Relaxed structures: amorphous SiO2/HfO2 with an oxide layer of 50% Ba and 50% Na

Each slab has the added oxide between SiO2 below and HfO2 above. Learned potentials melted, quenched and relaxed it. DFT then relaxed only its middle, for up to 12 steps.

A slab (Ba4Hf24Na4O102Si24), relaxed in r2SCAN:
158
Lattice="10.5 0 0 0 10.5 0 0 0 29" pbc="T T F"
O 4.233 2.712 5.427
O 6.726 3.791 5.357
O 1.91 1.123 5.817
O 9.252 4.657 5.854
Si 5.255 3.833 6.043
O 4.84 5.424 6.021
O 0.233 6.815 6.171
O 0.331 9.541 6.192
Si 3.357 1.663 6.344
Si 7.985 3.82 6.385
O 4.16 0.255 6.571
O 8.543 8.26 6.646
O 8.288 2.269 6.704
Si 10.364 5.351 6.809
Si 10.164 8.204 6.806
Si 1.011 0.326 6.918
O 1.026 4.237 6.952
O 6.202 9.382 7.045
O 4.175 7.852 7.177
Si 4.406 6.244 7.387
Si 4.647 9.438 7.425
O 10.489 1.35 7.624
O 2.946 2.609 7.625
O 5.408 3.419 7.639
Si 7.622 9.087 7.699
O 7.623 4.59 7.776
O 3.037 5.492 7.778
Si 8.918 1.454 7.942
Si 2.288 4.052 7.953
O 8.337 10.475 8.036
O 1.908 10.267 8.143
O 9.9 5.67 8.341
O 10.433 8.205 8.42
Si 6.268 4.406 8.629
O 5.475 5.844 8.596
O 4.267 9.809 8.966
O 7.386 8.302 9.084
O 8.599 2.178 9.34
Si 10.288 6.881 9.347
Si 2.731 9.67 9.435
O 1.864 3.838 9.503
O 2.629 8.154 10.02
O 5.968 4.057 10.183
Na 4.462 1.966 10.293
O 0.909 6.151 10.256
O 9.298 7.415 10.529
O 2.594 0.282 10.574
Si 0.91 4.553 10.593
Si 8.053 8.496 10.595
Si 9.418 2.354 10.743
O 9.928 3.903 10.652
O 0.227 1.399 10.853
O 3.789 5.756 10.988
O 8.418 10.018 10.977
O 6.049 0.748 11.136
Si 5.104 4.83 11.416
Si 3.252 7.323 11.356
Si 1.511 0.848 11.678
O 4.709 8.024 11.705
Si 7.447 0.601 11.867
O 8.36 2.003 11.884
O 7.261 8.005 11.915
O 2.442 2.124 12.142
O 1.401 4.541 12.108
O 6.076 5.807 12.239
O 4.77 3.539 12.318
Na 0.174 6.702 12.586
Si 5.934 7.379 12.582
O 2.307 7.555 12.601
O 1.371 10.23 12.768
Si 1.799 3.299 13.093
Ba 4.541 10.46 13.065
O 7.241 0.193 13.408
O 0.534 2.654 13.771
Si 4.503 3.481 13.997
O 2.937 4.032 13.98
O 5.771 7.777 14.138
O 10.452 8.015 14.355
Hf 1.603 8.907 14.396
O 4.449 1.96 14.514
O 5.524 4.357 14.791
Ba 8.28 8.953 15.106
Ba 7.185 2.192 15.308
O 2.815 7.66 15.436
O 1.484 0.077 15.547
Hf 0.318 1.885 15.675
O 4.176 9.917 15.652
O 9.517 3.524 15.862
O 9.159 0.715 16.05
Hf 4.745 7.989 15.968
O 2.159 2.634 16.183
Ba 2.252 5.288 16.212
Hf 3.436 1.135 16.561
Na 6.269 4.743 16.844
O 4.657 6.205 17.151
O 6.079 8.71 17.23
O 5.094 1.941 17.355
O 9.543 8.953 17.441
O 0.155 5.65 17.647
O 8.099 5.664 17.612
O 0.023 2.107 17.753
Hf 9.262 4.019 17.757
Hf 9.331 0.325 18.109
O 7.637 2.889 18.059
Hf 9.148 7.233 18.338
O 2.574 0.868 18.353
O 7.503 0.343 18.795
O 2.649 6.709 18.885
O 2.448 3.989 18.972
Hf 6.078 2.085 19.12
Hf 4.376 5.782 19.086
Hf 6.307 9.136 19.239
Hf 1.387 2.18 19.281
Hf 1.154 5.544 19.395
O 7.822 7.959 19.477
Na 2.336 9.118 19.498
O 5.203 3.915 19.62
O 0.023 0.542 19.723
O 10.351 3.859 19.681
O 5.069 7.5 19.749
O 5.155 0.35 19.769
O 10.478 7.215 19.786
O 1.176 2.164 21.412
O 6.426 2.167 21.411
O 1.173 5.654 21.413
O 6.425 5.657 21.413
O 1.172 9.155 21.409
O 6.421 9.16 21.407
O 3.898 2.157 21.611
O 9.147 2.158 21.605
O 3.896 5.655 21.612
O 9.146 5.657 21.609
O 3.893 9.153 21.605
O 9.145 9.158 21.599
Hf 5.007 0.405 21.893
Hf 10.259 0.408 21.891
Hf 5.012 3.907 21.899
Hf 10.262 3.908 21.895
Hf 5.007 7.405 21.895
Hf 10.258 7.407 21.892
Hf 2.423 2.154 22.999
Hf 7.674 2.156 22.995
Hf 2.422 5.652 23
Hf 7.674 5.657 22.998
Hf 2.421 9.151 22.996
Hf 7.673 9.157 22.991
O 1.125 0.408 23.365
O 3.566 0.399 23.418
O 6.376 0.411 23.364
O 8.818 0.405 23.416
O 1.129 3.907 23.373
O 3.571 3.903 23.425
O 6.38 3.91 23.374
O 8.821 3.905 23.419
O 1.125 7.404 23.368
O 3.567 7.404 23.423
O 6.377 7.412 23.366
O 8.818 7.41 23.417

A slab (Ba4Hf24Na4O102Si24), relaxed in r2SCAN:
158
Lattice="10.5 0 0 0 10.5 0 0 0 30" pbc="T T F"
O 2.177 1.953 5.451
O 4.917 3.121 5.713
O 10.025 1.533 5.869
O 7.594 2.522 5.966
O 1.139 9.95 5.971
O 7.888 10.375 6.098
Si 1.027 1.058 6.23
Si 3.613 2.255 6.224
O 4.228 0.771 6.398
Si 8.544 1.323 6.514
O 7.317 7.693 6.495
Si 6.32 3.353 6.55
O 6.665 4.953 6.558
O 0.892 7.412 6.71
O 9.104 5.886 6.831
O 3.289 8.769 6.849
Si 1.653 8.799 7.018
O 0.946 4.78 7.052
Si 7.544 6.204 7.138
Si 7.343 9.203 7.098
Si 0.102 6.146 7.36
Si 4.272 9.977 7.368
O 3.107 3.1 7.524
O 5.803 9.532 7.49
O 1.308 1.248 7.835
O 6.145 2.661 8.029
Si 2.081 4.221 8.06
O 8.712 1.345 8.159
O 3.034 5.487 8.415
O 8.376 9.32 8.378
O 1.35 9.315 8.56
O 7.179 6.339 8.717
O 3.615 0.023 8.753
Si 2.012 0.276 8.946
O 10.498 6.438 8.94
Si 8.544 0.18 9.283
O 1.24 4.056 9.475
O 4.887 6.948 9.468
Si 5.995 3.1 9.583
O 4.954 4.308 9.622
Si 4.02 5.631 9.694
O 7.209 0.424 10.11
Si 0.324 5.28 10.08
Si 6.399 6.743 10.111
O 7.487 3.226 10.172
O 9.76 10.348 10.295
O 1.677 0.849 10.394
O 5.292 2.055 10.637
O 9.405 4.772 10.595
Na 9.313 7.918 10.594
O 6.739 8.25 10.699
O 9.875 2.26 11.013
Si 0.219 0.883 11.199
Si 8.749 3.428 11.168
O 3.424 5.667 11.216
Si 6.227 0.898 11.293
O 6.504 5.76 11.336
O 0.916 6.144 11.263
O 5.284 10.198 11.768
O 4.329 7.999 12.043
Si 5.831 8.654 12.048
Na 4.927 4.156 12.275
Na 2.617 9.75 12.273
O 7.146 1.33 12.543
O 0.558 0.33 12.616
Si 3.582 6.651 12.555
O 8.349 3.565 12.718
Si 0.63 6.631 12.804
O 9.902 7.616 12.826
O 2.139 7.297 13.088
O 6.656 8.476 13.369
Si 7.393 2.568 13.661
O 0.521 5.313 13.735
O 4.297 5.892 13.737
Ba 8.872 9.92 13.72
O 6.031 3.319 13.938
Ba 7.227 5.908 14.213
O 8.075 1.892 14.939
Si 0.183 4.777 15.257
O 9.192 4.228 15.37
O 1.279 3.659 15.668
O 8.98 9.18 15.941
Ba 3.107 6.371 16.036
Ba 5.159 2.273 16.348
O 0.394 6.047 16.266
O 6.951 6.889 16.626
O 6.838 4.091 16.765
Hf 8.522 2.902 16.892
Na 0.417 9.143 17.047
O 3.516 4.152 17.242
Hf 7.717 8.625 17.232
O 3.006 1.405 17.449
O 7.274 1.453 17.521
Hf 1.713 2.93 17.522
O 10.342 1.963 17.583
O 8.888 4.61 18.216
Hf 6.922 5.489 18.175
O 1.457 7.46 18.238
O 6.04 9.348 18.22
Hf 0.006 5.926 18.34
O 4.922 6.599 18.311
O 8.831 7.36 18.359
O 1.49 4.633 18.668
O 8.765 9.953 18.736
O 1.518 10.108 18.871
Hf 3.805 5.006 19.042
O 5.57 4.248 19.254
Hf 6.983 0.616 19.356
Hf 3.232 0.721 19.365
Hf 10.345 0.766 19.433
O 5.124 1.498 19.459
O 1.662 2.129 19.573
O 8.644 1.914 19.766
Hf 5.316 8.035 19.86
Hf 1.717 8.286 20.012
O 3.64 9.246 19.978
O 6.962 6.561 20.146
Hf 8.762 8.29 20.195
O 3.352 6.623 20.288
O 10.438 6.645 20.265
O 6.947 9.22 20.503
O 10.445 9.305 20.547
O 3.444 3.985 20.921
O 10.441 3.952 21.161
O 7.003 3.908 21.287
O 0.034 1.428 21.394
O 3.356 1.442 21.361
O 6.839 1.401 21.376
Hf 5.282 2.899 21.437
Hf 8.719 2.943 21.602
Hf 1.67 2.965 21.586
O 1.683 7.402 21.987
O 5.185 7.401 21.982
O 8.697 7.398 21.986
Hf 3.455 5.867 22.184
Hf 6.96 5.865 22.184
Hf 10.455 5.864 22.186
O 1.704 4.879 22.683
O 5.205 4.881 22.681
O 8.703 4.875 22.691
O 1.688 9.972 22.664
O 5.193 9.974 22.652
O 8.688 9.968 22.667
Hf 3.435 0.573 23.201
Hf 6.936 0.573 23.213
Hf 10.434 0.571 23.211
O 1.694 1.909 23.366
O 5.192 1.909 23.368
O 8.695 1.905 23.384
Hf 1.69 8.304 23.793
Hf 5.191 8.309 23.788
Hf 8.694 8.301 23.794
O 10.445 7.05 23.931
O 3.444 7.054 23.925
O 6.945 7.056 23.922
O 3.446 9.495 24.504
O 6.934 9.494 24.513
O 10.44 9.491 24.513

A slab (Ba4Hf24Na4O102Si24), relaxed in r2SCAN:
158
Lattice="10.5 0 0 0 10.5 0 0 0 29" pbc="T T F"
O 7.251 0.693 5.292
O 0.292 7.362 5.323
O 4.544 0.043 5.376
O 1.915 9.595 5.448
O 9.718 9.804 5.408
O 3.735 7.748 5.517
O 0.119 4.393 5.741
O 5.562 2.706 5.766
Si 5.759 1.071 5.929
Si 0.486 8.895 5.893
Si 3.477 9.357 5.898
Si 8.717 0.44 6.024
O 9.642 1.796 6.022
O 4.323 5.068 6.022
Si 0.344 5.976 6.22
Si 3.5 6.407 6.479
Si 5.507 4.121 6.638
Si 10.071 3.192 6.735
O 1.92 6.02 6.697
O 6.832 5.11 6.769
O 9.479 6.137 7.149
O 5.866 0.78 7.526
O 8.721 3.647 7.5
O 0.529 8.757 7.527
O 3.595 9.379 7.526
O 8.28 10.356 7.496
Si 8.234 5.179 7.637
O 4.152 6.838 7.906
O 6.113 8.684 7.912
O 0.654 3.058 7.951
O 5.189 3.599 8.146
Si 6.819 10.139 8.179
Si 4.563 8.34 8.331
O 0.574 0.648 8.523
Si 0.458 9.596 8.899
O 8.04 5.607 9.133
Si 0.47 2.082 9.207
Si 5.459 3.688 9.735
O 9.622 9.226 9.803
O 6.993 10.437 9.768
O 9.528 2.199 9.887
O 4.37 8.545 9.907
O 1.682 9.17 9.891
O 6.294 2.369 10.069
O 6.092 5.035 10.336
O 1.599 2.289 10.371
O 4.048 3.553 10.584
O 3.429 6.114 10.635
Na 3.625 0.959 10.657
Si 7.663 5.544 10.769
Si 6.691 1.05 10.944
O 8.402 7.033 11.031
Si 3.985 7.547 11.107
O 8.672 4.289 11.203
Si 9.114 8.49 11.219
Si 9.065 2.757 11.329
Si 3.529 4.77 11.536
Si 1.472 8.902 11.489
O 0.157 8.038 11.813
O 5.519 0.554 11.884
O 7.934 1.714 11.868
Si 1.434 2.864 11.909
O 2.009 4.375 11.985
O 5.296 7.421 12.027
O 2.834 8.214 12.023
O 1.446 10.366 12.153
O 10.381 2.723 12.31
O 8.362 9.299 12.356
O 7.089 5.539 12.493
O 4.473 5.064 12.83
O 2.374 2.041 12.942
Si 5.71 6.165 13.046
Si 1.999 0.547 13.531
Ba 9.468 6.408 13.797
Ba 5.627 9.409 13.794
Na 7.085 3.477 14.058
O 3.247 10.293 14.213
O 5.884 6.809 14.468
O 0.914 0.573 14.686
O 9.108 4.163 14.796
Ba 8.952 0.095 15.141
O 1.069 8.145 15.433
Na 1.328 2.826 15.847
O 8.885 7.951 15.753
Hf 2.179 9.662 16.005
O 7.213 2.37 16.215
Hf 8.94 3.615 16.645
O 3.654 8.488 16.601
O 9.943 1.773 16.76
Ba 6.722 7.31 17.003
O 2.245 1.016 17.093
Hf 10.334 7.757 17.094
O 0.228 4.227 17.41
O 8.2 5.313 17.535
O 0.683 9.561 17.536
O 7.92 10.472 17.688
O 4.927 0.54 17.843
O 4.781 5.991 17.876
Hf 6.753 1.616 18.046
O 1.299 6.571 17.955
Hf 3.207 7.14 18.032
O 3.093 3.927 18.185
Hf 0.345 1.002 18.295
Hf 3.413 1.925 18.459
O 9.222 8.056 18.733
O 8.226 2.909 18.756
O 5.299 2.899 18.863
Hf 1.268 4.546 19.076
O 1.333 2.47 19.18
O 6.368 8.542 19.241
Hf 4.707 4.727 19.406
O 3.323 8.484 19.382
Hf 8.283 4.749 19.462
Hf 8.136 9.551 19.481
Hf 4.834 9.779 19.524
O 9.837 0.305 19.862
O 10.078 5.452 19.95
O 2.964 5.734 19.916
Na 0.986 8.39 19.914
O 6.584 0.545 19.971
O 3.275 0.699 19.975
O 6.524 5.543 19.95
O 1.275 4.472 21.617
O 4.774 4.47 21.615
O 8.271 4.473 21.618
O 1.276 9.723 21.614
O 4.773 9.719 21.616
O 8.271 9.722 21.613
O 1.275 1.749 21.81
O 4.773 1.746 21.81
O 8.273 1.748 21.809
O 1.273 6.997 21.808
O 4.773 6.995 21.81
O 8.273 6.997 21.809
Hf 3.023 0.632 22.101
Hf 6.523 0.632 22.1
Hf 10.023 0.635 22.097
Hf 3.022 5.881 22.098
Hf 6.522 5.881 22.101
Hf 10.022 5.883 22.101
Hf 1.275 3.217 23.201
Hf 4.774 3.216 23.199
Hf 8.274 3.217 23.2
Hf 1.274 8.468 23.197
Hf 4.774 8.465 23.199
Hf 8.274 8.468 23.197
O 3.023 2.067 23.627
O 6.524 2.067 23.626
O 10.023 2.069 23.625
O 3.024 4.508 23.572
O 6.521 4.508 23.573
O 10.023 4.511 23.573
O 3.022 7.317 23.623
O 6.523 7.317 23.625
O 10.023 7.32 23.625
O 3.023 9.758 23.573
O 6.524 9.758 23.572
O 10.022 9.761 23.566

A slab (Ba4Hf24Na4O102Si24), relaxed in r2SCAN:
158
Lattice="10.5 0 0 0 10.5 0 0 0 29" pbc="T T F"
O 6.674 5.241 5.244
O 9.338 4.465 5.385
O 5.724 2.921 5.489
O 8.583 6.984 5.474
O 5.652 0.36 5.618
O 3.814 4.537 5.699
O 0.122 8.522 5.716
O 7.84 9.416 5.712
O 0.932 2.723 5.761
Si 5.435 4.437 5.943
Si 8.158 5.497 5.874
O 5.369 8.294 5.864
O 1.144 0.239 5.959
O 3.397 1.702 6.052
O 3.029 6.829 6.081
Si 9.041 8.372 6.13
Si 5.002 1.686 6.234
Si 0.051 3.935 6.339
Si 6.322 9.556 6.278
Si 1.845 1.586 6.461
O 1.177 5.092 6.561
O 2.973 9.179 6.606
Si 1.333 9.261 6.563
Si 2.759 5.348 6.662
Si 4.019 7.942 6.696
O 5.596 4.886 7.505
O 8.157 5.403 7.502
O 9.838 3.473 7.734
O 5.412 1.902 7.78
O 8.956 8.503 7.752
O 6.14 9.698 7.896
O 1.737 1.59 8.081
O 4.577 7.365 8.133
O 0.969 8.95 8.119
O 3.217 5.222 8.245
Si 8.679 4.283 8.552
Si 4.744 5.787 8.558
O 9.903 0.354 8.814
Si 9.995 9.21 8.764
O 7.448 3.324 9.01
Si 6.234 2.276 9.097
Si 0.761 1.186 9.332
Si 5.818 10.011 9.48
O 6.734 0.88 9.743
O 4.262 10.423 9.76
O 9.129 5.056 9.862
O 5.291 5.691 10.053
O 0.227 2.461 10.222
O 5.319 3.069 10.152
O 9.845 8.472 10.179
O 1.665 0.261 10.32
O 6.256 8.868 10.54
Si 3.21 0.321 10.964
Si 5.528 4.41 11.015
O 3.368 1.918 11.316
Si 8.57 5.083 11.378
O 7.05 4.492 11.613
Si 0.326 3.052 11.739
Si 9.386 8.066 11.678
O 8.596 6.616 11.804
Na 7.482 1.742 12.015
O 1.724 3.827 11.988
O 9.589 4.056 12.127
O 4.363 4.305 12.127
O 8.255 9.165 12.146
Si 6.585 9.19 12.155
Si 3.187 3.158 12.313
O 3.231 9.985 12.303
O 6.085 0.167 12.481
Na 1.087 9.948 12.73
O 0.176 1.795 12.76
O 10.498 8.075 12.789
O 6.142 8.194 13.359
O 3.25 2.72 13.851
O 8.302 1.732 14.046
Si 9.856 1.572 14.189
Ba 4.627 10.443 14.395
O 10.448 0.111 14.714
Ba 8.858 8.436 14.726
Ba 5.7 6.522 15.346
O 10.434 2.473 15.431
O 5.53 3.841 15.409
Hf 3.661 3.613 15.623
Na 10.46 4.708 15.61
O 8.305 5.866 15.764
O 2.859 5.343 16.068
O 7.132 10.14 16.234
O 2.531 2.087 16.422
Hf 0.766 0.82 16.498
Ba 7.567 2.501 16.461
O 1.937 9.763 16.651
O 6.949 7.539 17.479
O 9.568 0.2 17.619
O 3.996 7.539 17.605
O 9.473 4.253 17.714
Hf 8.318 6.029 17.687
O 4.167 3.846 17.829
O 9.497 7.751 17.82
Hf 7.849 9.298 17.791
O 3.817 0.523 18.145
Hf 3.073 5.801 18.118
Hf 2.864 9.066 18.324
Hf 2.833 2.378 18.414
O 0.963 1.693 18.506
O 6.817 5.062 18.669
O 1.71 7.136 18.715
O 1.734 4.206 18.822
O 6.285 2.194 18.995
O 6.629 9.77 19.206
Hf 10.348 3.992 19.419
Na 5.605 7.55 19.445
O 1.162 9.523 19.446
Hf 5.474 3.967 19.513
Hf 5.242 0.544 19.589
Hf 10.217 0.481 19.559
Hf 0.022 7.754 19.552
O 4.118 5.593 19.86
O 9.564 5.858 19.887
O 9.369 2.305 20.036
O 3.973 9.341 20.036
O 9.155 9.287 20.012
O 3.942 2.334 20.091
O 5.242 0.543 21.671
O 10.493 0.551 21.675
O 5.236 4.046 21.666
O 10.487 4.06 21.672
O 5.243 7.542 21.674
O 10.495 7.566 21.683
O 2.712 0.55 21.867
O 7.962 0.55 21.871
O 2.707 4.049 21.859
O 7.959 4.056 21.866
O 2.713 7.552 21.87
O 7.965 7.554 21.878
Hf 3.823 2.3 22.148
Hf 3.827 5.799 22.149
Hf 9.072 2.305 22.152
Hf 9.077 5.804 22.162
Hf 3.828 9.3 22.154
Hf 9.081 9.305 22.166
Hf 6.488 0.548 23.259
Hf 1.239 0.553 23.26
Hf 6.485 4.049 23.254
Hf 1.239 4.053 23.255
Hf 6.49 7.547 23.262
Hf 1.245 7.554 23.265
O 5.188 2.3 23.624
O 10.438 2.312 23.626
O 5.192 5.792 23.627
O 10.446 5.809 23.635
O 5.193 9.296 23.632
O 10.444 9.312 23.646
O 2.382 2.304 23.677
O 7.63 2.301 23.677
O 2.389 5.799 23.677
O 7.634 5.797 23.686
O 2.388 9.305 23.683
O 7.634 9.301 23.688

A slab (Ba4Hf24Na4O102Si24), relaxed in r2SCAN:
158
Lattice="10.5 0 0 0 10.5 0 0 0 29" pbc="T T F"
O 9.456 5.36 5.385
O 6.75 5.894 5.406
O 4.896 7.964 5.38
O 4.37 0.25 5.681
O 0.571 7.324 5.681
O 1.628 4.806 5.767
O 4.18 5.397 5.839
O 2.514 9.02 5.782
Si 5.356 6.507 6
O 6.089 2.103 6.147
O 3.513 2.834 6.126
Si 0.357 5.767 6.12
Si 4.083 9.208 6.105
O 0.042 10.028 6.135
Si 8.049 5.33 6.211
Si 1.043 8.726 6.341
Si 3.06 4.377 6.439
Si 4.574 1.642 6.499
O 7.927 3.803 6.72
O 8.487 1.21 6.917
Si 7.349 2.369 7.128
Si 9.803 0.37 7.339
O 8.207 6.273 7.532
O 5.62 6.753 7.582
O 0.142 5.611 7.741
O 4.476 9.098 7.686
O 1.114 8.47 7.934
O 0.369 1.413 8.044
O 4.504 1.344 8.104
O 2.906 4.525 8.063
Si 4.758 7.742 8.52
O 9.441 9.755 8.468
Si 9.351 6.058 8.646
O 6.78 2.412 8.664
O 3.315 7.041 8.686
Si 0.017 8.71 9.091
Si 5.373 1.974 9.319
O 9.584 7.463 9.415
O 2.192 2.401 9.451
Si 3.08 3.732 9.487
Si 0.658 1.909 9.574
O 4.664 3.375 9.727
O 8.838 5.144 9.842
O 10.092 3.047 9.936
O 5.641 7.752 9.851
Si 2.34 7.661 9.967
O 1.226 8.874 10.165
O 1.425 6.45 10.481
O 5.565 1.023 10.606
O 0.532 0.825 10.74
O 2.748 4.424 10.898
Na 6.466 4.993 10.939
Si 9.404 4.086 10.982
O 3.405 8.187 11.09
Si 4.988 7.886 11.335
Si 1.647 5.348 11.653
O 8.135 3.824 11.867
O 0.184 4.657 11.886
O 5.764 9.189 11.871
Si 5.318 0.247 12.021
Na 8.437 9.632 12.146
O 5.116 6.565 12.189
O 3.756 0.268 12.384
Si 0.257 0.695 12.373
O 0.21 9.63 12.714
O 9.419 1.376 12.889
O 2.231 5.936 13.018
Na 1.856 8.245 13.104
O 6.34 0.722 13.186
O 1.553 1.406 13.187
Si 2.901 0.69 13.723
Hf 4.363 5.97 14.063
O 7.856 9.181 14.21
Ba 7.829 3.011 14.273
O 3.924 1.625 14.523
O 3.735 4.161 14.491
O 6.125 5.569 14.526
Si 6.683 10.206 14.516
O 2.543 9.92 14.684
O 5.354 9.346 14.882
Ba 1.097 4.511 15.246
Ba 10.112 10.023 15.23
Si 4.202 2.936 15.466
O 3.472 7.13 15.508
O 7.09 0.717 15.697
O 10.086 2.564 15.985
O 10.09 7.608 16.032
O 5.684 2.849 16.054
Ba 7.095 7.223 16.122
Hf 3.893 9.381 16.228
O 2.987 2.926 16.561
O 4.619 0.447 17.267
O 4.672 5.317 17.498
O 8.798 5.488 17.491
O 4.914 8.13 17.473
O 8.773 0.319 17.553
Hf 6.626 1.454 17.576
O 1.445 5.895 17.621
Hf 3.404 6.805 17.603
O 1.425 0.955 17.784
Hf 10.018 1.9 17.781
O 2.461 8.8 17.79
Hf 10.003 7.097 17.855
Hf 3.358 1.809 18.225
O 8.05 2.8 18.195
O 8.19 8.05 18.341
O 5.271 2.595 18.684
O 10.488 3.454 18.959
O 0.004 8.612 19.137
Hf 4.897 4.476 19.243
Hf 8.543 4.525 19.152
Hf 8.608 9.73 19.237
Hf 1.453 9.966 19.199
O 2.959 3.43 19.338
Hf 1.45 4.758 19.321
Na 5.03 9.453 19.266
O 6.856 0.331 19.379
O 10.22 0.604 19.745
O 6.722 5.311 19.655
O 3.269 5.995 19.657
O 3.169 0.471 19.756
O 10.184 5.846 19.76
O 1.474 4.597 21.384
O 4.981 4.598 21.386
O 8.475 4.595 21.388
O 1.474 9.847 21.384
O 4.984 9.847 21.385
O 8.475 9.845 21.388
O 1.474 1.871 21.577
O 4.976 1.872 21.578
O 8.473 1.87 21.584
O 1.476 7.122 21.576
O 4.978 7.122 21.58
O 8.476 7.121 21.582
Hf 3.226 0.758 21.868
Hf 6.725 0.755 21.873
Hf 10.224 0.755 21.871
Hf 3.227 6.008 21.868
Hf 6.727 6.005 21.872
Hf 10.225 6.006 21.87
Hf 1.475 3.342 22.966
Hf 4.976 3.341 22.968
Hf 8.475 3.341 22.971
Hf 1.478 8.592 22.966
Hf 4.979 8.592 22.969
Hf 8.478 8.591 22.971
O 3.225 4.634 23.338
O 6.725 4.632 23.345
O 10.224 4.634 23.342
O 3.227 9.884 23.337
O 6.726 9.882 23.347
O 10.226 9.884 23.343
O 3.224 2.194 23.392
O 6.723 2.191 23.398
O 10.226 2.193 23.395
O 3.227 7.444 23.393
O 6.727 7.441 23.397
O 10.229 7.443 23.394

A slab (Ba4Hf24Na4O102Si24), relaxed in r2SCAN:
158
Lattice="10.5 0 0 0 10.5 0 0 0 29" pbc="T T F"
O 3.771 7.743 5.377
O 9.585 5.311 5.481
O 9.465 2.635 5.604
O 9.933 0.17 5.655
O 1.26 6.575 5.654
O 5.697 9.625 5.658
O 1.648 9.165 5.755
O 7.476 1.032 6.018
O 9.752 8.157 6.034
O 6.062 6.858 6.149
Si 2.315 7.725 6.074
Si 10.224 6.617 6.219
Si 5.131 8.196 6.164
Si 9.016 1.282 6.372
O 4.958 1.707 6.355
Si 9.757 3.975 6.409
Si 0.182 9.459 6.371
Si 6.038 0.501 6.481
O 5.662 4.224 6.723
O 0.708 3.971 7.126
Si 4.71 3.021 7.293
O 3.136 3.356 7.321
Si 5.891 5.716 7.323
O 8.655 4.036 7.598
O 2.402 7.455 7.684
O 4.741 8.423 7.735
O 9.818 6.382 7.79
O 0.458 9.829 7.947
O 6.136 0.165 8.041
O 9.345 1.273 7.992
Si 1.774 3.389 8.191
O 4.539 5.926 8.214
O 7.151 5.95 8.312
Si 8.667 5.42 8.431
Si 3.788 7.325 8.491
O 1.317 1.88 8.622
Si 0.189 0.711 8.781
O 5.104 2.772 8.837
O 1.785 4.381 9.464
Si 6.513 0.013 9.603
Na 1.198 8.27 9.697
O 7.877 9.655 9.757
O 9.223 5.185 9.872
O 3.582 7.742 10.017
O 10.274 0.092 10.246
O 5.336 9.657 10.32
O 6.603 1.433 10.373
Si 5.644 2.767 10.392
O 9.646 7.886 10.662
O 2.57 9.983 10.705
Si 3.956 9.097 10.845
Si 9.087 9.481 10.841
O 6.478 4.061 10.921
Si 9.559 6.253 11.032
Si 1.884 4.795 11.081
O 4.364 2.521 11.362
O 0.574 5.82 11.43
O 3.191 5.495 11.523
O 1.777 3.288 11.817
O 8.276 5.986 11.949
Si 7.519 4.493 12.178
O 8.758 9.866 12.322
O 8.533 3.331 12.428
Si 2.432 10.04 12.406
Si 3.167 2.63 12.465
O 3.851 9.083 12.486
O 2.712 1.085 12.799
Ba 10.151 1.643 12.874
O 1.207 9.371 13.096
Na 4.447 5.61 13.296
O 6.605 4.918 13.463
Na 0.284 7.156 13.594
O 3.567 3.412 13.812
O 0.649 5.162 14.451
O 5.924 7.182 14.63
Si 7.012 5.99 14.702
O 8.492 6.629 14.676
Ba 7.885 9.18 14.803
O 1.216 2.281 14.923
Hf 2.066 4.207 15.144
Ba 3.834 8.363 15.436
Na 5.475 2.769 15.661
O 3.181 5.742 15.728
O 10.095 0.419 15.855
O 6.263 0.166 15.964
Si 1.085 1.089 15.954
O 6.808 4.992 16.014
O 2.323 0.074 16.116
Ba 9.752 5.604 16.705
O 1.509 4.173 17.177
O 1.024 1.674 17.55
O 4.525 4.317 17.642
O 7.708 6.915 17.638
O 1.38 7.036 17.556
O 7.953 1.75 17.691
O 4.556 6.956 17.691
O 4.386 9.597 17.707
O 4.471 1.612 17.782
Hf 2.866 5.628 17.83
Hf 6.126 5.664 17.812
Hf 6.183 0.326 17.878
Hf 9.621 0.485 17.887
O 8.271 9.586 17.937
Hf 2.762 0.25 18.177
O 0.675 9.765 18.361
O 9.755 4.013 18.945
Hf 1.071 3.11 19.105
O 6.536 4.168 19.108
Hf 4.548 3.015 19.209
Hf 1.13 8.044 19.248
Hf 7.874 8.045 19.224
Hf 8.084 2.922 19.307
Hf 4.526 8.246 19.288
O 2.728 4.185 19.422
O 6.245 9.355 19.378
O 2.799 9.34 19.604
O 9.776 1.514 19.683
O 2.701 1.665 19.671
O 6.249 1.67 19.711
O 2.833 6.814 19.703
O 6.204 6.819 19.731
O 9.762 7.271 19.657
O 1.012 2.794 21.368
O 4.517 2.793 21.362
O 8.016 2.794 21.365
O 1.017 8.044 21.378
O 4.519 8.045 21.378
O 8.02 8.047 21.38
O 1.016 0.267 21.566
O 4.516 0.265 21.565
O 8.016 0.266 21.573
O 1.018 5.519 21.566
O 4.518 5.519 21.561
O 8.017 5.521 21.567
Hf 2.766 1.383 21.848
Hf 6.266 1.381 21.85
Hf 9.765 1.384 21.854
Hf 2.768 6.636 21.859
Hf 6.267 6.636 21.858
Hf 9.768 6.637 21.86
Hf 4.516 4.046 22.947
Hf 1.016 4.047 22.952
Hf 8.015 4.045 22.95
Hf 1.016 9.301 22.961
Hf 4.516 9.3 22.962
Hf 8.016 9.298 22.965
O 2.767 2.754 23.317
O 6.265 2.752 23.319
O 9.763 2.754 23.325
O 2.766 8.006 23.332
O 6.268 8.004 23.334
O 9.769 8.006 23.335
O 2.768 5.194 23.38
O 6.264 5.193 23.379
O 9.766 5.194 23.38
O 2.766 10.45 23.383
O 6.263 10.447 23.386
O 9.767 10.449 23.387
